Relaxed point defects in WTi7N8 (P-43m)

Each is one defect in a periodic cell, named by the atoms that it adds and removes. Nearby atoms may have rearranged, and its site needn't be the most stable one. Unless it was free, the lattice is the bulk crystal's, which may come from another functional.

One N vacancy (N31Ti28W4), relaxed in r2SCAN:
63
Lattice="8.4902 0 0 0 8.4902 0 8.4902 8.4902 8.4902" pbc="T T T"
W 7.451 7.451 0.908
W 0.978 0.978 0.978
N 3.157 1.053 1.053
Ti 5.28 1.101 1.101
N 7.343 1.103 1.103
N 1.053 3.157 1.053
Ti 3.195 3.195 1.051
N 5.304 3.192 1.064
Ti 7.414 3.234 1.065
Ti 1.101 5.28 1.101
N 3.192 5.304 1.064
Ti 5.277 5.277 1.077
N 7.434 5.316 1.065
N 1.103 7.343 1.103
Ti 3.234 7.414 1.065
N 5.316 7.434 1.065
N 3.184 3.184 3.184
Ti 5.317 3.181 3.181
N 7.428 3.187 3.187
Ti 9.541 3.195 3.195
Ti 3.181 5.317 3.181
N 5.313 5.313 3.192
Ti 7.437 5.309 3.21
N 9.554 5.304 3.192
N 3.187 7.428 3.187
Ti 5.309 7.437 3.21
N 7.438 7.438 3.163
Ti 9.556 7.414 3.234
Ti 3.195 9.541 3.195
N 9.543 9.543 3.157
N 5.304 9.554 3.192
Ti 7.414 9.556 3.234
Ti 5.31 5.31 5.31
N 7.434 5.315 5.315
Ti 9.568 5.277 5.277
N 11.682 5.313 5.313
N 5.315 7.434 5.315
N 9.556 7.434 5.316
Ti 11.7 7.437 5.309
Ti 5.277 9.568 5.277
N 7.434 9.556 5.316
Ti 9.591 9.591 5.28
N 11.682 9.554 5.304
N 5.313 11.682 5.313
Ti 7.437 11.7 5.309
N 9.554 11.682 5.304
Ti 11.671 11.671 5.317
Ti 7.435 7.435 5.358
N 9.593 9.593 7.343
N 11.653 7.438 7.438
Ti 13.848 7.435 7.435
Ti 11.724 9.556 7.414
N 13.806 9.556 7.434
N 7.438 11.653 7.438
Ti 9.556 11.724 7.414
N 11.677 11.677 7.428
Ti 13.8 11.7 7.437
Ti 7.435 13.848 7.435
N 9.556 13.806 7.434
Ti 11.7 13.8 7.437
N 13.805 13.805 7.434
W 9.399 7.451 7.451
W 7.451 9.399 7.451
